Relaxed structures from a DFT study of these cases, among others:
- tricarbonyl(trimethylenemethane)ruthenium adsorbed on a full inhibitor layer of acetylacetone (enol) (bound by Hacac + OH* → C5H7O2* + H2O; 2.8 per nm²) on wurtzite CoO(0001) with 5.7 bridging OH per nm² (a model of cobalt's native oxide)
- the reaction Ru(tmm)(CO)3 → C7H5O3Ru* + H* (by C-H scission, and then H2O leaves to the gas; Ru(tmm)(CO)3 = tricarbonyl(trimethylenemethane)ruthenium) at a full inhibitor layer of acetylacetone (enol) (bound by Hacac + OH* → C5H7O2* + H2O; 2.8 per nm²) on wurtzite CoO(0001) with 5.7 bridging OH per nm² (a model of cobalt's native oxide)
- the reaction O-H* + Ru(tmm)(CO)3 → O-Ru(CO)3(tmm·H)* (Ru(tmm)(CO)3 = tricarbonyl(trimethylenemethane)ruthenium) at a full inhibitor layer of acetylacetone (enol) (bound by Hacac + OH* → C5H7O2* + H2O; 2.8 per nm²) on wurtzite CoO(0001) with 5.7 bridging OH per nm² (a model of cobalt's native oxide)
- the reaction Ru(tmm)(CO)3 → Ru(tmm)(CO)2* + CO (Ru(tmm)(CO)3 = tricarbonyl(trimethylenemethane)ruthenium) at a full inhibitor layer of acetylacetone (enol) (bound by Hacac + OH* → C5H7O2* + H2O; 2.8 per nm²) on wurtzite CoO(0001) with 5.7 bridging OH per nm² (a model of cobalt's native oxide)
- the reaction [C5H7O2]* + Ru(tmm)(CO)3 → [C5H7O2]Ru(tmm)(CO)2* + CO (Ru(tmm)(CO)3 = tricarbonyl(trimethylenemethane)ruthenium) at a full inhibitor layer of acetylacetone (enol) (bound by Hacac + OH* → C5H7O2* + H2O; 2.8 per nm²) on wurtzite CoO(0001) with 5.7 bridging OH per nm² (a model of cobalt's native oxide)
- tricarbonyl(trimethylenemethane)ruthenium adsorbed on a full inhibitor layer of acetylacetone (enol) (bound by Hacac + OH* → C5H7O2* + H2O; 2.8 per nm²), less one molecule per cell, on wurtzite CoO(0001) with 5.7 bridging OH per nm² (a model of cobalt's native oxide)
- the reaction Ru(tmm)(CO)3 → C7H5O3Ru* + H* (by C-H scission, and then H2O leaves to the gas; Ru(tmm)(CO)3 = tricarbonyl(trimethylenemethane)ruthenium) at a full inhibitor layer of acetylacetone (enol) (bound by Hacac + OH* → C5H7O2* + H2O; 2.8 per nm²), less one molecule per cell, on wurtzite CoO(0001) with 5.7 bridging OH per nm² (a model of cobalt's native oxide)
- the reaction O-H* + Ru(tmm)(CO)3 → O-Ru(CO)3(tmm·H)* (Ru(tmm)(CO)3 = tricarbonyl(trimethylenemethane)ruthenium) at a full inhibitor layer of acetylacetone (enol) (bound by Hacac + OH* → C5H7O2* + H2O; 2.8 per nm²), less one molecule per cell, on wurtzite CoO(0001) with 5.7 bridging OH per nm² (a model of cobalt's native oxide)

They can include metastable forms and reference structures, such as a clean host or a free molecule. Learned potentials proposed many of the starting structures, and made any amorphous part.

A slab (C26Co48H46O62Ru), relaxed in r2SCAN+rVV10 with the first 40 atoms held:
183
Lattice="12.7368 0 0 -6.3684 11.0304 0 0 0 30" pbc="T T F"
H 1.754 0.906 6
H 8.122 0.905 6.001
H 0.161 3.662 6
H 6.529 3.664 6.001
H -1.429 6.42 6.001
H 4.937 6.42 6
H -3.023 9.176 6.001
H 3.343 9.177 6.001
O 1.616 0.841 6.953
O 7.983 0.842 6.953
O 4.662 0.851 7.036
O 11.029 0.853 7.035
O 0.023 3.599 6.952
O 3.07 3.609 7.035
O 6.391 3.6 6.953
O 9.437 3.61 7.036
O -1.568 6.356 6.953
O 1.477 6.366 7.035
O 4.799 6.357 6.953
O 7.845 6.368 7.035
O -3.161 9.113 6.953
O -0.115 9.124 7.035
O 3.206 9.114 6.953
O 6.253 9.125 7.036
Co -0.131 1.685 7.573
Co 6.237 1.686 7.574
Co -1.722 4.443 7.574
Co 4.645 4.444 7.575
Co -3.314 7.199 7.574
Co 3.053 7.201 7.575
Co -4.906 9.958 7.574
Co 1.461 9.959 7.574
Co 3.227 1.888 7.74
Co 9.595 1.89 7.74
Co 1.635 4.645 7.739
Co 8.002 4.647 7.74
Co 0.044 7.403 7.741
Co 6.411 7.405 7.74
Co -1.549 10.16 7.74
Co 4.818 10.162 7.739
O -0.054 1.839 9.531
O 6.341 1.834 9.52
O -1.66 4.635 9.517
O 4.742 4.571 9.505
O 3.145 7.335 9.52
O -3.265 7.352 9.517
O 1.533 10.067 9.533
O -4.805 10.165 9.527
O 3.207 1.784 9.687
O 9.589 1.877 9.696
O 1.596 4.574 9.684
O 7.919 4.647 9.699
O 0.005 7.314 9.706
O 6.369 7.41 9.69
O -1.577 10.093 9.708
O 4.748 10.158 9.679
Co 7.952 0.911 10.098
Co 4.748 6.409 10.129
Co 1.528 0.97 10.248
Co -0.08 3.687 10.169
Co 6.313 3.669 10.201
Co -1.684 6.455 10.208
Co -3.249 9.176 10.158
Co 3.158 9.169 10.176
Co 3.199 3.642 10.308
Co 9.53 3.734 10.347
Co 6.351 9.276 10.323
Co 4.811 0.92 10.363
Co 11.162 0.945 10.437
Co 1.615 6.409 10.361
Co 7.938 6.488 10.402
Co -0.001 9.148 10.366
O 8.031 0.814 12.022
O 4.851 6.26 12.035
O 6.334 3.538 12.137
O -0.143 3.719 12.075
O -1.762 6.507 12.132
O -3.206 9.055 12.109
O 3.233 9.084 12.096
O 1.522 1.043 12.206
O 3.24 3.542 12.236
O 9.442 3.801 12.302
O 1.684 6.359 12.343
O 6.355 9.326 12.279
O 4.867 0.864 12.352
O 11.156 0.885 12.388
O 7.908 6.552 12.397
O -0.049 9.037 12.398
Co -4.716 10.185 12.531
Co 1.623 10.01 12.606
Co 6.526 1.747 12.79
Co 7.806 4.654 12.843
Co 3.349 7.273 12.79
Co 6.217 7.434 12.776
Co -1.68 10.025 12.753
Co 9.523 1.84 12.907
Co 1.586 4.424 12.851
Co 4.799 4.492 12.934
Co -1.64 4.687 12.879
Co -0.05 7.1 12.863
Co -0.056 1.981 13.026
Co 3.175 1.758 13.07
Co -3.2 7.379 13.134
Co 4.651 10.076 13.239
O 4.76 8.087 14.053
O -3.459 10.798 14.08
O -0.523 5.684 14.234
O 7.962 2.212 14.252
O 1.049 3.157 14.275
O 6.357 5.02 14.281
O 2.57 10.399 14.291
O 10.79 2.673 14.357
O 3.534 5.218 14.357
H 0.119 5.102 14.666
H 7.053 9.534 14.74
H 1.726 2.843 14.881
O 3.77 2.211 14.989
H -1.85 6.719 14.969
O -2.589 7.353 15.034
H 4.761 7.908 14.999
H 0.94 8.305 15.06
O 5.129 10.745 15.162
H -4.279 8.586 15.282
H 0.237 9.887 15.303
C -3.988 10.678 15.261
C 2.373 9.84 15.431
C 8.107 2.152 15.531
C 6.264 5.409 15.501
C -4.863 9.492 15.46
C 10.585 2.58 15.611
C 3.768 5.54 15.564
C 1.032 9.224 15.656
H 8.208 6.243 15.753
H 6.391 0.98 15.987
H 1.98 6.595 15.96
C 3.377 1.745 16.102
H 6.146 2.705 16.081
C 5.045 5.679 16.131
H -0.214 2.004 16.229
C 9.325 2.328 16.189
C 2.602 0.575 16.26
C 6.861 1.911 16.312
H -0.512 3.72 16.345
H 8.057 4.581 16.259
C 7.532 5.541 16.255
C 4.623 10.397 16.264
H 1.928 4.901 16.402
C 2.564 5.79 16.412
C 3.343 9.815 16.419
C -0.966 2.743 16.513
H -0.224 5.984 16.547
H -5.295 9.457 16.452
H 0.856 8.972 16.697
H -2.424 4.878 16.961
H 4.242 3.423 17.133
H 5.093 5.969 17.172
H -0.037 0.116 17.336
H 2.233 0.351 17.252
H 9.297 2.257 17.268
H 7.37 5.866 17.279
H 7.032 1.865 17.386
C 3.714 2.5 17.358
H 2.804 6.053 17.44
C -0.388 6.566 17.442
Ru -2.349 7.676 17.361
H 3.066 9.451 17.4
C -1.682 9.421 17.46
C 5.411 10.606 17.532
H -1.227 2.643 17.564
C -2.522 5.488 17.85
H 0.451 7.14 17.813
O -1.212 10.438 17.756
H 2.798 2.727 17.91
H 4.326 1.869 18.006
C -4.048 8.084 18
H 5.656 9.641 17.984
H 11.18 0.124 18.262
C -1.381 6.154 18.373
H 9.401 5.239 18.519
O 7.72 8.254 18.614
C -1.694 7.161 19.356
H -0.888 7.779 19.736
H -2.498 6.971 20.057

A slab (C20Co48H40O60), relaxed in r2SCAN+rVV10 with the first 40 atoms held:
168
Lattice="12.7368 0 0 -6.3684 11.0304 0 0 0 25" pbc="T T F"
H 1.754 0.906 6.001
H 8.122 0.905 6.001
H 0.161 3.662 6
H 6.529 3.664 6.001
H -1.429 6.42 6.001
H 4.937 6.42 6.001
H -3.023 9.176 6.001
H 3.343 9.177 6.001
O 1.616 0.841 6.953
O 7.983 0.842 6.953
O 4.662 0.851 7.036
O 11.029 0.853 7.035
O 0.023 3.599 6.952
O 3.07 3.609 7.035
O 6.391 3.6 6.953
O 9.437 3.61 7.036
O -1.568 6.356 6.953
O 1.477 6.366 7.035
O 4.799 6.357 6.953
O 7.845 6.368 7.035
O -3.161 9.113 6.953
O -0.115 9.124 7.035
O 3.206 9.114 6.953
O 6.253 9.125 7.036
Co -0.131 1.685 7.573
Co 6.237 1.686 7.574
Co -1.722 4.443 7.574
Co 4.645 4.444 7.574
Co -3.314 7.199 7.574
Co 3.053 7.201 7.574
Co -4.906 9.958 7.574
Co 1.461 9.959 7.574
Co 3.227 1.888 7.74
Co 9.595 1.89 7.74
Co 1.635 4.645 7.739
Co 8.002 4.647 7.74
Co 0.044 7.403 7.741
Co 6.411 7.405 7.739
Co -1.549 10.16 7.74
Co 4.818 10.162 7.739
O -0.042 1.864 9.524
O -1.683 4.602 9.511
O 4.741 4.562 9.516
O 3.145 7.35 9.531
O -3.274 7.407 9.508
O 1.531 10.113 9.52
O -4.824 10.204 9.513
O 6.319 1.801 9.556
O 3.247 1.778 9.707
O 9.548 1.875 9.702
O 1.612 4.554 9.691
O 7.909 4.624 9.707
O 0.027 7.279 9.679
O 6.336 7.398 9.685
O -1.559 10.115 9.684
O 4.706 10.154 9.681
Co -1.684 6.451 10.107
Co -3.237 9.253 10.134
Co 7.928 0.908 10.208
Co 1.545 1.001 10.241
Co 6.298 3.636 10.223
Co -0.082 3.706 10.174
Co 4.723 6.392 10.153
Co 3.098 9.188 10.198
Co 6.345 9.279 10.246
Co 3.212 3.627 10.349
Co 7.934 6.486 10.334
Co 0.005 9.143 10.301
Co 11.151 0.969 10.368
Co 9.518 3.718 10.383
Co 1.627 6.392 10.362
Co 4.81 0.878 10.481
O -1.793 6.491 12.017
O 8.052 0.808 12.14
O -0.182 3.768 12.085
O 4.819 6.265 12.075
O 3.101 9.117 12.132
O -3.232 9.324 12.05
O 1.526 1.112 12.195
O 6.309 3.542 12.178
O 0.004 8.963 12.238
O 6.342 9.343 12.209
O 11.195 0.932 12.327
O 3.251 3.553 12.292
O 9.444 3.779 12.349
O 7.885 6.571 12.327
O 1.697 6.321 12.354
O 4.861 0.754 12.487
Co -4.786 10.267 12.63
Co 6.202 7.463 12.717
Co 1.562 4.41 12.841
Co 7.807 4.669 12.802
Co -0.062 7.097 12.777
Co 3.314 7.312 12.771
Co -3.225 7.529 12.786
Co 6.492 1.733 12.85
Co -1.67 4.747 12.878
Co 1.534 10.012 12.876
Co 4.659 10.109 12.949
Co 9.528 1.814 13.005
Co -0.045 2.025 12.995
Co 4.804 4.507 13.006
Co 3.193 1.735 13.091
Co -1.579 9.856 13.099
O 4.753 8.195 14
O -0.657 5.841 14.246
O 7.902 2.241 14.328
O 0.972 3.213 14.3
O 6.487 5.059 14.333
O -2.231 8.342 14.291
O 3.161 10.688 14.329
O -3.849 10.904 14.287
O 10.754 2.536 14.487
O 0.331 10.309 14.484
O 3.693 5.209 14.555
H 0.005 5.323 14.721
H -1.629 7.69 14.678
H 1.686 2.902 14.862
H 4.861 7.952 14.925
O 3.663 2.261 15.02
H 7.057 9.328 15.246
H 8.376 6.596 15.304
C 6.473 5.669 15.458
C -4.151 10.792 15.522
C 7.988 2.48 15.58
C 3.979 5.775 15.646
C 3.085 10.486 15.587
H 5.867 2.641 15.692
C 10.486 2.735 15.713
C 0.599 10.18 15.724
H -4.124 8.729 15.811
H 5.166 10.951 15.778
C -4.851 9.537 15.931
C 7.805 6.018 16.041
H 2.416 7.181 15.951
C 5.29 6.002 16.129
C 3.286 1.896 16.174
H 8.379 5.102 16.215
C 9.192 2.714 16.256
C 1.889 10.243 16.273
C 6.713 2.497 16.362
H -0.689 4.005 16.385
H 2.013 5.538 16.433
C 2.81 6.285 16.445
H -0.998 8.962 16.432
C 4.369 10.501 16.372
H -1.361 10.665 16.403
C 2.565 0.725 16.466
H -0.292 2.305 16.451
C -1.096 3.021 16.632
H 4.666 9.478 16.628
C -0.57 9.948 16.634
H 6.59 1.539 16.876
H 4.218 3.642 17.02
H 7.726 6.586 16.966
H -5.214 9.568 16.958
H 6.724 3.279 17.123
H 5.387 6.482 17.095
H 10.619 0.023 17.306
C 3.598 2.809 17.337
H 9.109 2.885 17.323
H 1.967 10.112 17.345
H 2.29 0.55 17.499
H 3.072 6.54 17.471
H -1.394 3.007 17.679
H -0.299 10.016 17.687
H 2.662 3.196 17.752
H 4.1 2.26 18.137

A slab (C27Co48H46O63Ru), relaxed in r2SCAN+rVV10 with the first 40 atoms held:
185
Lattice="12.7368 0 0 -6.3684 11.0304 0 0 0 30" pbc="T T F"
H 1.754 0.906 6
H 8.122 0.905 6.001
H 0.161 3.662 6
H 6.529 3.664 6.001
H -1.429 6.42 6.001
H 4.937 6.42 6
H -3.023 9.176 6.001
H 3.343 9.177 6.001
O 1.616 0.841 6.953
O 7.983 0.842 6.953
O 4.662 0.851 7.036
O 11.029 0.853 7.035
O 0.023 3.599 6.952
O 3.07 3.609 7.035
O 6.391 3.6 6.953
O 9.437 3.61 7.036
O -1.568 6.356 6.953
O 1.477 6.366 7.035
O 4.799 6.357 6.953
O 7.845 6.368 7.035
O -3.161 9.113 6.953
O -0.115 9.124 7.035
O 3.206 9.114 6.953
O 6.253 9.125 7.036
Co -0.131 1.685 7.573
Co 6.237 1.686 7.574
Co -1.722 4.443 7.574
Co 4.645 4.444 7.575
Co -3.314 7.199 7.574
Co 3.053 7.201 7.575
Co -4.906 9.958 7.574
Co 1.461 9.959 7.574
Co 3.227 1.888 7.74
Co 9.595 1.89 7.74
Co 1.635 4.645 7.739
Co 8.002 4.647 7.74
Co 0.044 7.403 7.741
Co 6.411 7.405 7.74
Co -1.549 10.16 7.74
Co 4.818 10.162 7.739
O -0.046 1.837 9.519
O 6.31 1.818 9.546
O 4.699 4.547 9.518
O -1.673 4.592 9.517
O -3.265 7.394 9.539
O 3.144 7.361 9.51
O -4.761 10.105 9.538
O 1.538 10.133 9.522
O 3.202 1.801 9.678
O 9.539 1.875 9.703
O 1.593 4.557 9.677
O 7.903 4.619 9.698
O 0.019 7.299 9.678
O 6.324 7.387 9.677
O -1.582 10.117 9.719
O 4.766 10.135 9.679
Co -1.67 6.434 10.114
Co 4.708 6.383 10.131
Co 3.128 9.201 10.149
Co 1.547 0.933 10.188
Co 7.909 0.929 10.223
Co -0.066 3.684 10.186
Co 6.279 3.654 10.207
Co 11.139 0.951 10.348
Co 1.631 6.391 10.336
Co 7.911 6.474 10.327
Co -3.204 9.195 10.288
Co 0.017 9.156 10.29
Co 6.38 9.245 10.302
Co 4.764 0.939 10.437
Co 3.161 3.627 10.386
Co 9.511 3.723 10.38
O 4.768 6.276 12.046
O -1.708 6.444 12.043
O 1.542 0.919 12.107
O -0.136 3.674 12.088
O 3.125 9.149 12.072
O 7.95 0.874 12.16
O 6.258 3.614 12.158
O 11.094 0.875 12.311
O 3.114 3.528 12.299
O 9.409 3.819 12.338
O 1.713 6.34 12.285
O 7.828 6.55 12.316
O 0.051 8.962 12.261
O -3.052 9.181 12.296
O 6.377 9.302 12.27
O 4.728 0.94 12.423
Co -0.012 7.083 12.747
Co 3.287 7.343 12.736
Co -4.695 10.146 12.701
Co -0.037 1.872 12.808
Co -3.202 7.333 12.816
Co 6.151 7.415 12.775
Co 6.401 1.829 12.862
Co 4.667 4.494 12.917
Co -1.625 4.644 12.869
Co 7.748 4.673 12.859
Co 1.594 10.033 12.861
Co -1.411 10.097 12.855
Co 9.465 1.854 12.966
Co 4.663 10.078 12.974
Co 1.508 4.467 13.143
Co 3.012 1.774 13.286
O 4.704 8.189 14.026
O 1.251 2.666 14.131
O -0.172 5.508 14.073
O 7.849 2.462 14.318
O 3.299 5.131 14.347
O 6.153 5.186 14.314
O 0.094 10.598 14.291
O 2.964 10.619 14.327
O 10.729 2.54 14.404
O -3.942 10.914 14.403
O -2.86 6.37 14.622
H -0.497 5.7 14.962
H 4.641 7.927 14.95
H 1.181 2.57 15.083
H 6.528 9.815 15.109
O 3.787 2.169 15.236
C 5.966 5.699 15.474
H 7.595 7.022 15.539
C 7.994 2.769 15.555
C 10.499 2.831 15.621
C 3.482 5.394 15.574
C 0.26 10.677 15.556
C 2.762 10.705 15.59
C -4.47 10.969 15.567
C -2.494 6.944 15.666
H 5.865 2.764 15.809
O 1.065 7.924 15.792
H -1.833 10.36 15.83
H 1.405 5.538 15.91
H -4.91 8.959 15.936
C -5.459 9.902 15.903
H 11.162 0.158 15.963
H -0.409 3.772 16.138
C 4.724 5.785 16.112
O -2.766 8.118 16.053
C 9.226 2.997 16.178
H 7.954 5.476 16.246
C 7.172 6.235 16.167
C 1.506 10.784 16.185
C 3.252 1.871 16.338
H -0.441 2.043 16.44
C 6.77 2.837 16.411
C 0.128 7.629 16.396
C -0.956 10.625 16.415
C 2.248 0.894 16.519
C -1.037 2.958 16.506
C 2.295 5.26 16.466
C 3.979 10.661 16.458
H 4.291 9.618 16.577
H 2.176 4.21 16.737
H 5.257 0.571 16.868
H 6.787 10.069 16.861
H 6.751 3.755 16.999
H 6.796 2.013 17.126
H 4.729 6.113 17.144
H 6.938 6.646 17.149
H 9.185 3.242 17.233
H -0.824 9.906 17.225
H 1.49 10.826 17.267
H 10.17 0.056 17.445
H 4.274 3.472 17.379
H 2.382 5.837 17.385
Ru -1.377 7.07 17.368
H 1.811 0.801 17.505
H -1.297 3.143 17.544
C 3.733 2.557 17.604
C -0.438 5.686 18.114
H -4.257 8.714 18.139
H 4.4 1.885 18.152
H 2.896 2.772 18.27
H -2.931 9.84 18.446
H 8.705 6.378 18.5
O 0.139 4.865 18.693
C -3.015 6.504 18.85
C -3.473 8.982 18.844
C -2.567 7.817 19.132
H -2.613 5.665 19.405
C -1.229 8.062 19.482
H -0.902 9.091 19.579
H -3.945 9.285 19.784
H -0.662 7.336 20.05

A slab (C20Co48H40O60), relaxed in r2SCAN+rVV10 with the first 40 atoms held:
168
Lattice="12.7368 0 0 -6.3684 11.0304 0 0 0 25" pbc="T T F"
H 1.754 0.906 6.001
H 8.122 0.905 6.001
H 0.161 3.662 6
H 6.529 3.664 6.001
H -1.429 6.42 6.001
H 4.937 6.42 6.001
H -3.023 9.176 6.001
H 3.343 9.177 6.001
O 1.616 0.841 6.953
O 7.983 0.842 6.953
O 4.662 0.851 7.036
O 11.029 0.853 7.035
O 0.023 3.599 6.952
O 3.07 3.609 7.035
O 6.391 3.6 6.953
O 9.437 3.61 7.036
O -1.568 6.356 6.953
O 1.477 6.366 7.035
O 4.799 6.357 6.953
O 7.845 6.368 7.035
O -3.161 9.113 6.953
O -0.115 9.124 7.035
O 3.206 9.114 6.953
O 6.253 9.125 7.036
Co -0.131 1.685 7.573
Co 6.237 1.686 7.574
Co -1.722 4.443 7.574
Co 4.645 4.444 7.574
Co -3.314 7.199 7.574
Co 3.053 7.201 7.574
Co -4.906 9.958 7.574
Co 1.461 9.959 7.574
Co 3.227 1.888 7.74
Co 9.595 1.89 7.74
Co 1.635 4.645 7.739
Co 8.002 4.647 7.74
Co 0.044 7.403 7.741
Co 6.411 7.405 7.739
Co -1.549 10.16 7.74
Co 4.818 10.162 7.739
O -0.042 1.861 9.524
O -1.681 4.601 9.511
O 4.742 4.561 9.516
O 3.147 7.348 9.531
O -3.273 7.406 9.508
O 1.532 10.112 9.52
O -4.822 10.205 9.514
O 6.319 1.802 9.556
O 3.245 1.779 9.708
O 9.548 1.875 9.702
O 1.612 4.553 9.691
O 7.91 4.623 9.707
O 0.028 7.28 9.679
O 6.337 7.397 9.684
O -1.559 10.115 9.684
O 4.707 10.152 9.68
Co -1.682 6.45 10.105
Co -3.236 9.251 10.136
Co 7.928 0.908 10.205
Co 1.545 1 10.245
Co 6.299 3.635 10.225
Co -0.08 3.702 10.173
Co 4.725 6.391 10.155
Co 3.098 9.186 10.198
Co 6.347 9.279 10.244
Co 3.213 3.628 10.349
Co 7.936 6.485 10.333
Co 0.004 9.144 10.302
Co 11.151 0.967 10.367
Co 9.521 3.718 10.382
Co 1.629 6.391 10.36
Co 4.809 0.878 10.479
O -1.791 6.491 12.014
O 8.05 0.812 12.138
O -0.182 3.763 12.084
O 4.821 6.266 12.078
O 3.1 9.115 12.132
O -3.229 9.324 12.053
O 1.522 1.113 12.201
O 6.31 3.542 12.18
O 0.004 8.965 12.239
O 6.345 9.345 12.207
O 11.192 0.926 12.325
O 3.254 3.558 12.292
O 9.448 3.779 12.348
O 7.886 6.57 12.327
O 1.697 6.32 12.352
O 4.859 0.757 12.483
Co -4.783 10.267 12.633
Co 6.205 7.465 12.716
Co 1.561 4.408 12.835
Co 7.809 4.666 12.8
Co -0.06 7.098 12.774
Co 3.314 7.311 12.77
Co -3.224 7.528 12.785
Co 6.491 1.734 12.854
Co -1.666 4.747 12.876
Co 1.532 10.015 12.873
Co 4.659 10.106 12.95
Co 9.528 1.815 12.999
Co -0.053 2.022 13.005
Co 4.807 4.51 13.012
Co 3.193 1.738 13.085
Co -1.578 9.859 13.105
O 4.756 8.2 13.998
O -0.654 5.841 14.241
O 7.912 2.246 14.332
O 0.974 3.219 14.299
O 6.494 5.051 14.336
O -2.228 8.332 14.295
O 3.139 10.68 14.331
O -3.837 10.897 14.29
O 10.773 2.527 14.475
O 0.304 10.345 14.467
O 3.704 5.215 14.566
H 0.008 5.326 14.718
H -1.627 7.672 14.672
H 1.689 2.908 14.861
H 4.873 7.964 14.924
O 3.67 2.259 15.01
H 7.051 9.337 15.25
H 8.39 6.598 15.299
C 6.488 5.669 15.457
C -4.154 10.8 15.522
C 8.011 2.466 15.585
C 3.052 10.469 15.586
H 5.883 2.432 15.727
C 10.512 2.715 15.706
C 3.996 5.788 15.653
C 0.559 10.209 15.711
H -4.135 8.737 15.824
H 5.14 10.889 15.788
C -4.86 9.549 15.937
C 7.825 6.012 16.033
H 2.455 7.219 15.964
C 5.309 6.012 16.13
C 3.279 1.908 16.164
H 8.401 5.095 16.193
C 9.221 2.693 16.255
H -0.592 3.917 16.335
H -1.232 9.194 16.256
C 1.848 10.239 16.265
C 6.747 2.479 16.387
H 2.022 5.581 16.431
C 4.331 10.461 16.38
C 2.549 0.744 16.46
H -0.302 2.203 16.482
C 2.832 6.312 16.451
H -1.268 10.909 16.536
C -1.063 2.975 16.622
H 4.603 9.434 16.646
C -0.624 10.028 16.612
H 6.687 3.383 16.998
H 4.257 3.628 17.007
H 7.754 6.57 16.965
H -5.226 9.586 16.962
H 6.733 1.626 17.07
H 5.412 6.498 17.093
C 3.585 2.833 17.318
H 9.144 2.851 17.324
H 1.918 10.099 17.336
H 4.218 11.023 17.308
H 2.263 0.58 17.491
H 3.096 6.554 17.481
H -1.368 3.02 17.667
H 2.653 3.278 17.679
H -0.339 9.877 17.653
H 4.023 2.283 18.154

A slab (C27Co48H46O63Ru), relaxed in r2SCAN+rVV10 with the first 40 atoms held:
185
Lattice="12.7368 0 0 -6.3684 11.0304 0 0 0 30" pbc="T T F"
H 1.754 0.906 6
H 8.122 0.905 6.001
H 0.161 3.662 6
H 6.529 3.664 6.001
H -1.429 6.42 6.001
H 4.937 6.42 6
H -3.023 9.176 6.001
H 3.343 9.177 6.001
O 1.616 0.841 6.953
O 7.983 0.842 6.953
O 4.662 0.851 7.036
O 11.029 0.853 7.035
O 0.023 3.599 6.952
O 3.07 3.609 7.035
O 6.391 3.6 6.953
O 9.437 3.61 7.036
O -1.568 6.356 6.953
O 1.477 6.366 7.035
O 4.799 6.357 6.953
O 7.845 6.368 7.035
O -3.161 9.113 6.953
O -0.115 9.124 7.035
O 3.206 9.114 6.953
O 6.253 9.125 7.036
Co -0.131 1.685 7.573
Co 6.237 1.686 7.574
Co -1.722 4.443 7.574
Co 4.645 4.444 7.575
Co -3.314 7.199 7.574
Co 3.053 7.201 7.575
Co -4.906 9.958 7.574
Co 1.461 9.959 7.574
Co 3.227 1.888 7.74
Co 9.595 1.89 7.74
Co 1.635 4.645 7.739
Co 8.002 4.647 7.74
Co 0.044 7.403 7.741
Co 6.411 7.405 7.74
Co -1.549 10.16 7.74
Co 4.818 10.162 7.739
O 6.303 1.812 9.545
O -0.065 1.861 9.514
O 4.719 4.561 9.518
O -1.678 4.651 9.523
O 3.132 7.297 9.538
O -3.185 7.389 9.521
O 1.519 10.085 9.523
O -4.816 10.226 9.507
O 3.206 1.82 9.714
O 9.522 1.831 9.674
O 1.607 4.577 9.704
O 7.878 4.618 9.692
O 0.033 7.302 9.704
O 6.34 7.386 9.681
O -1.525 10.129 9.688
O 4.713 10.103 9.662
Co -0.081 3.704 10.131
Co -3.216 9.265 10.083
Co 7.892 0.886 10.197
Co 6.264 3.632 10.239
Co 4.729 6.38 10.173
Co 3.097 9.148 10.155
Co 6.369 9.27 10.235
Co 11.13 0.925 10.303
Co 1.52 1.016 10.263
Co 9.506 3.69 10.263
Co -1.625 6.464 10.268
Co 7.972 6.494 10.274
Co 3.2 3.658 10.404
Co 1.606 6.401 10.428
Co 0.008 9.143 10.383
Co 4.777 0.91 10.458
O -0.185 3.715 12.05
O -3.249 9.384 11.989
O 7.964 0.801 12.115
O 4.854 6.279 12.101
O 3.097 9.054 12.076
O 11.125 0.819 12.237
O 1.452 1.206 12.214
O 6.251 3.56 12.188
O 9.423 3.649 12.219
O -1.592 6.508 12.233
O 7.985 6.591 12.25
O 6.39 9.343 12.19
O -0.013 8.991 12.33
O 4.756 0.864 12.444
O 3.244 3.674 12.363
O 1.644 6.338 12.444
Co 7.844 4.646 12.628
Co -4.78 10.345 12.615
Co -1.742 4.649 12.68
Co 6.286 7.461 12.682
Co -3.138 7.601 12.726
Co 1.503 4.424 12.822
Co 3.317 7.28 12.786
Co 6.435 1.753 12.892
Co 1.572 9.977 12.861
Co 4.658 10.031 12.926
Co 9.488 1.727 12.954
Co -0.216 1.974 13.008
Co 3.117 1.836 13.115
Co 4.835 4.59 13.122
Co -1.611 9.986 13.053
Co 0.031 7.213 13.197
O 4.793 8.196 13.949
O 2.423 -0.001 14.289
O 7.932 2.276 14.286
O 0.818 3.31 14.319
O 6.866 5.03 14.267
O -2.38 8.583 14.269
O 3.025 10.514 14.302
O 0.189 10.707 14.285
O 10.834 2.094 14.481
H -0.484 4.212 14.687
O -1.303 4.794 14.656
H -3.831 6.805 14.76
O 4.234 5.289 14.913
H -0.979 5.708 14.861
H -1.82 8.064 14.863
H 4.967 8.083 14.887
O 3.568 2.371 15.02
H 1.452 3.038 14.989
H 6.789 9.606 15.183
C 7.121 5.785 15.263
C 0.084 7.32 15.31
H 0.043 8.413 15.392
C 8.062 2.566 15.523
H 9.162 5.241 15.523
C 8.533 6.134 15.545
C -4.34 10.964 15.501
C 2.85 10.534 15.571
C 0.36 10.737 15.552
C 10.562 2.347 15.707
H 5.945 2.872 15.689
H -4.451 8.886 15.751
C 4.738 5.98 15.851
C -5.116 9.744 15.883
H 4.93 10.795 15.961
H 4.969 0.7 16.105
C 6.097 6.247 16.079
H -1.558 10.002 16.072
C 3.136 2.04 16.167
C 9.285 2.605 16.199
H 3.11 7.268 16.25
C 1.606 10.692 16.182
H -0.156 1.882 16.28
C 6.827 2.828 16.328
H 0.455 4.711 16.295
C 2.33 0.919 16.438
C 4.061 10.333 16.428
C -0.884 10.809 16.368
H 8.639 6.652 16.494
C 0.758 6.864 16.477
H 4.263 9.262 16.515
C -1.05 2.338 16.702
C 3.781 6.612 16.806
H 6.922 3.769 16.874
H 6.359 6.846 16.94
H -5.487 9.776 16.906
H -0.815 3.364 16.992
H 4.051 3.788 16.99
C 0.692 5.513 16.975
H 6.703 2.042 17.075
H 9.219 2.793 17.26
C 3.547 2.893 17.339
H 3.152 5.847 17.252
H 1.61 10.757 17.262
H 0.912 8.834 17.39
H 3.918 10.726 17.433
H -0.706 10.778 17.442
H 2.009 0.766 17.461
H 11.394 1.814 17.612
H 4.282 7.174 17.593
C 0.96 7.776 17.584
H 1.36 5.236 17.781
Ru -0.954 6.765 17.76
H 2.676 3.159 17.942
C -2.394 5.507 17.916
H 4.222 2.328 17.988
C -2.146 8.242 18.034
O 9.519 4.809 18.31
O -2.898 9.076 18.275
H 1.654 7.481 18.365
C -0.546 6.508 19.562
O -0.265 6.391 20.669
